Relaxed structures from a DFT study of a Si dangling bond (backed by two O and one Si) near the interface of SiO2 on Si0.75Ge0.25(110) strained to Si

They can include metastable forms and reference structures, such as a clean host or a free molecule. Learned potentials proposed many of the starting structures, and made any amorphous part.

A reaction's end (Ge24H6O73Si128), relaxed in r2SCAN:
231
Lattice="10.8886 0 0 0 11.5491 0 -0.1192 0.8476 31.2664" pbc="T T T"
Si 1.507 4.099 0.543
Si 1.493 0.326 0.614
Si 7.934 2.163 0.626
Si 7.968 6.08 0.627
Si 1.464 7.903 0.644
Si 2.862 6.04 0.673
Si 2.726 9.886 0.696
Si 6.635 0.217 0.847
Si 2.9 2.206 0.768
Si 6.684 4.136 0.829
Si 6.714 8.038 0.838
Si 8.077 9.938 0.8
Si 9.495 2.205 2.449
Si 0.005 0.307 2.501
Si 0.019 4.123 2.452
Si 9.496 6.027 2.458
Ge 0.015 7.954 2.559
Si 9.541 9.928 2.614
Si 4.028 6.05 2.706
Si 3.989 9.909 2.685
Si 5.348 0.251 2.776
Si 4.044 2.184 2.783
Ge 5.402 4.125 2.803
Ge 5.394 7.998 2.788
Si 1.237 0.273 4.537
Si 8.16 2.196 4.459
Si 1.284 4.162 4.486
Si 8.198 6.046 4.487
Si 6.783 0.293 4.611
Ge 2.612 2.202 4.641
Si 2.667 6.049 4.596
Si 1.299 7.946 4.595
Ge 2.644 9.905 4.627
Ge 8.182 9.907 4.594
Si 6.855 4.131 4.651
Si 6.822 7.949 4.665
Si 10.848 0.247 6.504
Ge 9.465 2.172 6.474
Si 5.468 4.146 6.549
Ge -0.023 4.153 6.491
Si 4.079 6.044 6.498
Si 9.493 6.09 6.458
Si 10.859 7.982 6.528
Si 5.456 0.262 6.554
Ge 4.072 2.211 6.587
Si 5.432 7.974 6.565
Si 4.08 9.902 6.554
Si 9.508 9.893 6.571
Ge 8.121 6.063 8.419
Si 1.336 7.998 8.446
Ge 1.34 0.27 8.467
Si 6.788 0.27 8.484
Si 2.696 2.223 8.527
Si 8.125 2.192 8.464
Si 1.33 4.11 8.477
Si 6.772 4.103 8.487
Ge 2.714 6.052 8.466
Si 6.746 8.008 8.521
Si 2.735 9.878 8.491
Si 8.142 9.902 8.49
Si 9.487 2.19 10.393
Si -0.012 4.088 10.412
Si 4.074 6.085 10.424
Ge 9.54 6.063 10.395
Si 0.014 8.022 10.39
Si 9.51 9.905 10.405
Si -0.034 11.824 10.439
Ge 5.4 11.822 10.439
Si 4.004 2.205 10.462
Ge 5.412 4.123 10.452
Si 5.425 7.989 10.475
Si 4.033 9.868 10.461
Si 8.131 2.195 12.323
Si 1.314 8.023 12.344
Si 2.685 2.19 12.403
Si 1.317 4.101 12.361
Si 6.775 4.093 12.408
Ge 8.123 6.05 12.378
Ge 2.679 6.063 12.35
Si 6.739 7.995 12.433
Si 2.71 9.905 12.412
Ge 8.15 9.908 12.374
Si 1.343 11.81 12.365
Si 6.768 11.841 12.397
Si -0.05 7.985 14.245
Si 4.067 2.174 14.316
Ge 9.509 2.219 14.264
Si 5.436 4.079 14.341
Si 0.002 4.152 14.309
Ge 4.099 6.065 14.337
Si 9.521 6.063 14.296
Si 5.429 11.823 14.335
Si 5.427 8.034 14.399
Si 4.032 9.923 14.39
Si 9.476 9.872 14.357
Ge 0.011 11.786 14.357
Si 1.451 4.104 16.172
Ge 8.106 6.074 16.221
Ge 1.26 7.979 16.218
Si 2.774 2.172 16.266
Ge 8.197 2.193 16.294
Si 6.749 4.109 16.289
Si 2.705 6.053 16.256
Si 8.099 9.894 16.272
Si 6.756 11.812 16.284
Si 6.691 8.019 16.4
Si 2.689 9.91 16.363
Si 1.349 11.85 16.351
Si 0.205 4.191 18.113
Si 9.546 5.932 18.094
Si 4.104 2.184 18.22
Si 9.666 2.332 18.209
Si 5.42 4.126 18.248
Si 3.992 6.008 18.218
Si 10.682 7.986 18.163
Si 9.427 9.99 18.197
Si 5.415 11.781 18.231
Si -0.024 11.822 18.297
Si 5.277 7.943 18.375
Si 3.956 9.948 18.393
H 1.026 7.97 19.028
H 3.171 2.176 19.387
O 8.607 2.76 19.401
O 8.592 5.511 19.372
O 1.03 4.367 19.545
O 8.497 10.123 19.548
O 6.366 4.129 19.609
O 3.058 6.036 19.575
O 6.388 11.725 19.562
O 0.831 11.559 19.679
O 6.091 7.672 19.805
O 3.059 10.193 19.768
Si 7.946 4.139 19.951
Si 1.892 5.384 20.483
Si 7.405 10.864 20.473
Si 1.736 10.604 20.634
Si 0.046 7.919 20.87
O 0.996 6.578 21.097
O 1.016 9.236 21.104
Si 6.107 8.188 21.333
O 6.65 9.712 21.321
O 8.251 4.139 21.512
O 8.078 11.901 21.513
O 2.531 4.538 21.691
O 4.626 8.222 22.006
O 1.997 11.458 21.972
O 6.982 7.209 22.305
O 3.12 2.115 22.595
O 4.977 3.999 22.597
Si 3.38 3.704 22.752
Si 7.713 0.842 23.011
O 6.624 2.026 23.022
Si 8.738 4.607 22.958
O 9.198 6.17 23.021
Si 2.113 0.987 23.167
O 9.989 3.724 23.443
Si 8.106 7.283 23.486
O 0.733 1.696 23.638
Si 6.105 3.426 23.624
Si 4.447 8.344 23.612
O 8.421 8.876 23.661
O 9.056 1.278 23.766
O 7.029 11.175 23.794
O 7.396 4.379 23.857
O 3.205 9.284 23.992
Si 10.232 2.296 24.173
O 4.128 6.868 24.222
O 5.822 8.935 24.25
O 2.952 4.064 24.283
Si 7.232 9.72 24.416
O 2.707 11.789 24.481
O 0.789 10.101 24.836
H 0.359 9.247 24.908
O 7.83 6.86 25.049
Si 2.39 10.278 24.982
O 5.358 3.278 25.065
Si 3.91 3.808 25.574
O 10.137 2.544 25.78
Si 3.619 6.703 25.756
O 2.014 6.96 25.853
O 7.593 9.927 25.979
O 10.298 7.173 26.116
O 9.09 4.895 26.332
O 4.015 5.242 26.328
Si 8.819 6.489 26.281
O 3.269 2.691 26.53
O 2.861 10.024 26.517
H 6.677 12.265 26.488
O 4.378 7.853 26.587
Si 9.471 3.446 26.948
Si 0.812 7.04 26.927
Si 6.769 10.899 27
O 5.305 10.286 27.196
Si 4.071 9.28 27.29
O 8.131 2.809 27.611
O 8.148 7.05 27.635
O 1.375 1.317 27.79
O 0.873 5.765 27.889
O 1.016 8.315 27.886
Si 2.651 2.288 27.953
O 10.479 3.586 28.212
O 7.477 10.89 28.454
O 9.865 12.04 28.546
O 2.176 3.637 28.723
O 9.685 9.438 28.703
Si 0.792 4.467 28.826
O 3.85 8.889 28.849
O 3.737 1.488 28.852
O 7.382 4.96 28.916
Si 7.455 3.361 28.979
Si 7.431 6.559 28.989
Si 0.538 12.135 28.959
O 5.932 2.844 29.066
O 5.925 7.157 29.077
Si 0.359 9.192 29.055
O 1.113 10.626 29.128
Si 8.936 10.822 29.092
Si 4.768 7.994 29.848
Si 4.806 2.07 29.916
O 8.309 2.916 30.298
O 8.322 6.986 30.288
O 0.659 1.343 30.389
O 0.545 4.872 30.373
O 0.479 8.518 30.517
O 3.788 6.98 30.651
O 8.873 10.911 30.7
O 5.524 0.909 30.78
H 3.555 10.752 30.826
O 4.007 3.059 30.917
O 5.514 9.008 30.86
H 5.591 5.033 30.979

A reaction's end (Ge24H6O73Si128), relaxed in HSE06:
231
Lattice="10.8886 0 0 0 11.5491 0 -0.1192 0.8476 31.2664" pbc="T T T"
Si 1.5 0.324 0.64
Si 7.936 2.169 0.65
Si 1.51 4.096 0.554
Si 7.966 6.082 0.639
Si 2.863 6.041 0.681
Si 1.467 7.904 0.66
Si 2.73 9.884 0.724
Si 2.903 2.206 0.788
Si 6.685 4.14 0.849
Si 8.066 9.942 0.81
Si 6.631 0.226 0.865
Si 6.71 8.037 0.852
Si 0.003 0.308 2.515
Si 9.497 2.207 2.466
Si 0.018 4.125 2.461
Si 9.494 6.026 2.469
Ge 0.013 7.954 2.571
Si 9.539 9.931 2.618
Si 4.026 6.05 2.715
Si 3.991 9.91 2.707
Si 5.347 0.253 2.793
Si 4.049 2.185 2.798
Ge 5.404 4.128 2.822
Ge 5.392 7.997 2.803
Si 1.234 0.273 4.548
Si 8.16 2.197 4.468
Si 1.283 4.166 4.491
Si 8.201 6.046 4.495
Si 6.785 0.295 4.621
Si 2.667 6.05 4.604
Si 1.299 7.946 4.605
Ge 2.643 9.906 4.644
Ge 8.183 9.908 4.6
Ge 2.609 2.203 4.65
Si 6.86 4.133 4.666
Si 6.826 7.947 4.677
Si 10.848 0.246 6.511
Ge 9.465 2.172 6.481
Ge -0.023 4.155 6.495
Si 4.083 6.045 6.5
Si 9.495 6.093 6.462
Si 10.859 7.984 6.534
Si 5.459 0.262 6.561
Ge 4.075 2.212 6.593
Si 5.471 4.147 6.556
Si 5.434 7.974 6.572
Si 4.085 9.902 6.564
Si 9.509 9.892 6.577
Ge 8.121 6.065 8.419
Si 1.338 8.001 8.447
Ge 1.343 0.269 8.47
Si 6.791 0.271 8.487
Si 2.697 2.225 8.53
Si 8.125 2.192 8.467
Si 1.332 4.11 8.481
Si 6.773 4.102 8.49
Ge 2.716 6.053 8.466
Si 6.746 8.011 8.525
Si 2.739 9.877 8.496
Si 8.143 9.903 8.492
Si 9.489 2.19 10.391
Si -0.01 4.086 10.412
Si 4.076 6.088 10.423
Ge 9.545 6.065 10.392
Si 0.016 8.026 10.386
Si 9.512 9.906 10.403
Si -0.034 11.824 10.438
Ge 5.4 11.822 10.438
Si 4.003 2.205 10.462
Ge 5.411 4.124 10.451
Si 5.426 7.99 10.477
Si 4.035 9.866 10.463
Si 8.132 2.196 12.317
Ge 2.677 6.066 12.346
Si 1.315 8.028 12.337
Si 2.682 2.19 12.398
Si 1.318 4.101 12.357
Si 6.777 4.091 12.403
Ge 8.125 6.051 12.373
Si 6.74 7.996 12.432
Si 2.711 9.907 12.409
Ge 8.151 9.909 12.371
Si 1.345 11.809 12.36
Si 6.769 11.844 12.395
Si -0.049 7.987 14.233
Si 4.066 2.174 14.305
Ge 9.513 2.22 14.255
Si 5.435 4.077 14.329
Si 0.006 4.155 14.303
Ge 4.103 6.067 14.329
Si 9.526 6.064 14.288
Si 5.428 11.825 14.326
Si 5.428 8.038 14.394
Si 4.034 9.926 14.382
Si 9.476 9.871 14.354
Ge 0.013 11.785 14.351
Si 1.458 4.104 16.162
Si 2.71 6.051 16.249
Ge 8.102 6.077 16.205
Ge 1.268 7.98 16.202
Si 2.779 2.172 16.255
Ge 8.198 2.194 16.283
Si 6.751 4.109 16.268
Si 8.094 9.896 16.263
Si 6.756 11.813 16.27
Si 1.356 11.852 16.34
Si 6.687 8.023 16.396
Si 2.693 9.915 16.352
Si 0.209 4.2 18.099
Si 9.544 5.935 18.073
Si 10.675 7.991 18.121
Si 4.115 2.184 18.201
Si 9.676 2.337 18.193
Si 5.429 4.124 18.224
Si 3.999 6.002 18.208
Si 9.425 9.995 18.182
Si 5.419 11.777 18.217
Si -0.02 11.824 18.28
Si 5.272 7.944 18.371
Si 3.954 9.952 18.382
H 0.976 7.972 19.034
H 3.185 2.183 19.369
O 8.627 2.765 19.39
O 8.599 5.51 19.352
O 1.025 4.384 19.531
O 8.512 10.136 19.541
O 6.39 11.71 19.544
O 6.382 4.123 19.576
O 3.071 6.014 19.563
O 0.828 11.556 19.66
O 6.079 7.679 19.801
O 3.058 10.209 19.752
Si 7.956 4.14 19.931
Si 1.898 5.386 20.472
Si 7.41 10.863 20.461
Si 1.734 10.607 20.618
Si 0.046 7.917 20.92
O 1.023 6.589 21.09
O 1.026 9.236 21.084
Si 6.115 8.188 21.329
O 6.663 9.707 21.304
O 8.249 4.144 21.492
O 8.065 11.905 21.506
O 2.524 4.533 21.68
O 4.64 8.225 22.01
O 1.974 11.461 21.959
O 6.992 7.214 22.299
O 3.084 2.112 22.582
O 4.959 3.971 22.586
Si 3.362 3.694 22.743
Si 8.72 4.599 22.944
Si 7.702 0.83 23.007
O 6.615 2.013 23.028
O 9.19 6.156 23.018
Si 2.086 0.983 23.158
O 9.958 3.705 23.438
Si 8.109 7.276 23.486
O 0.708 1.686 23.639
Si 6.089 3.414 23.614
Si 4.457 8.345 23.614
O 8.429 8.867 23.662
O 9.04 1.259 23.771
O 7.371 4.378 23.83
O 7.021 11.157 23.777
O 3.231 9.303 23.988
Si 10.209 2.284 24.174
O 4.11 6.878 24.222
O 2.945 4.057 24.274
O 5.838 8.914 24.254
Si 7.24 9.71 24.411
O 2.691 11.791 24.468
O 0.809 10.078 24.838
H 0.386 9.224 24.912
O 7.844 6.855 25.05
Si 2.405 10.28 24.978
O 5.348 3.275 25.056
Si 3.902 3.806 25.564
O 10.114 2.542 25.779
Si 3.611 6.704 25.755
O 2.008 6.957 25.869
O 7.607 9.936 25.966
O 10.299 7.159 26.14
O 9.078 4.89 26.341
O 4.011 5.241 26.311
Si 8.818 6.482 26.291
O 3.263 2.696 26.528
O 2.888 10.032 26.509
H 6.671 12.264 26.476
O 4.373 7.846 26.59
Si 0.812 7.043 26.948
Si 9.47 3.447 26.955
Si 6.782 10.9 26.989
O 5.33 10.269 27.195
Si 4.087 9.276 27.288
O 8.142 2.813 27.642
O 8.141 7.041 27.643
O 1.392 1.317 27.818
O 0.883 5.782 27.923
O 1.012 8.324 27.894
Si 2.662 2.296 27.958
O 10.495 3.598 28.2
O 7.502 10.901 28.434
O 9.885 12.041 28.573
O 2.186 3.646 28.719
O 9.695 9.446 28.729
Si 0.802 4.47 28.833
O 3.87 8.89 28.848
O 3.76 1.512 28.851
O 7.389 4.963 28.94
Si 7.468 3.367 29.007
Si 7.432 6.559 29.004
Si 0.557 12.133 28.984
O 5.947 2.855 29.1
O 5.926 7.151 29.093
Si 0.368 9.197 29.071
O 1.126 10.625 29.146
Si 8.944 10.829 29.102
Si 4.811 2.084 29.933
Si 4.771 7.993 29.856
O 8.318 2.931 30.328
O 8.317 6.989 30.303
O 0.677 1.333 30.415
O 0.557 4.855 30.384
O 0.494 8.524 30.53
O 3.783 6.99 30.659
O 8.844 10.916 30.705
O 5.519 0.924 30.803
O 3.999 3.062 30.929
O 5.516 9 30.872
H 3.561 10.752 30.856
H 5.589 5.03 31.002
